Relaxed structures from a DFT study of the gas-phase protolysis ScCp3 + HCOOH → Sc(HCOO)Cp2 + CpH

They can include metastable forms and fragments. Learned potentials proposed many of the starting structures.

A free molecule (11 C, 11 H, 2 O and 1 Sc atoms, singlet), relaxed in ωB97X-D3(BJ):
25
pbc="F F F"
Sc -0.251 -0.022 -0.044
C 0.316 2.365 -0.078
H 0.041 2.978 0.782
C -0.492 2.124 -1.219
H -1.499 2.51 -1.38
C 0.218 1.262 -2.085
H -0.149 0.864 -3.031
C 1.465 0.961 -1.48
H 2.241 0.317 -1.896
C 1.527 1.654 -0.243
H 2.357 1.629 0.464
C 1.622 -1.339 0.836
H 2.632 -1.117 0.493
C 0.724 -2.254 0.238
H 0.916 -2.856 -0.651
C -0.48 -2.24 0.99
H -1.375 -2.82 0.768
C -0.327 -1.313 2.046
H -1.089 -1.049 2.779
C 0.969 -0.744 1.947
H 1.391 0.01 2.611
O -1.909 -0.792 -1.257
C -2.721 -0.233 -0.467
H -3.81 -0.327 -0.652
O -2.319 0.432 0.529

The reactants' complex (16 C, 17 H, 2 O and 1 Sc atoms, singlet), relaxed in ωB97X-D3(BJ):
36
pbc="F F F"
Sc 0.251 0.422 0.492
C 2.029 2.14 0.393
H 3.06 1.868 0.62
C 1.425 2.119 -0.888
H 1.908 1.806 -1.812
C 0.086 2.546 -0.75
H -0.656 2.599 -1.546
C -0.136 2.853 0.618
H -1.075 3.197 1.054
C 1.068 2.617 1.319
H 1.23 2.768 2.385
C 0.823 -0.867 -1.482
H 1.839 -0.591 -1.162
C 0.322 -2.207 -1.39
H 0.695 -2.985 -0.723
C -0.693 -2.368 -2.335
H -1.246 -3.291 -2.529
C -0.809 -1.14 -3.075
H -1.516 -0.95 -3.886
C 0.122 -0.241 -2.58
H 0.291 0.764 -2.966
C 0.362 0.134 2.955
H 0.267 1 3.608
C 1.567 -0.381 2.411
H 2.566 0.028 2.565
C 1.244 -1.521 1.64
H 1.95 -2.138 1.085
C -0.16 -1.711 1.703
H -0.724 -2.493 1.197
C -0.699 -0.692 2.522
H -1.752 -0.552 2.765
O -1.879 0.389 0.061
C -2.886 -0.253 -0.209
H -3.877 0.076 0.154
O -2.945 -1.341 -0.904
H -2.051 -1.603 -1.314
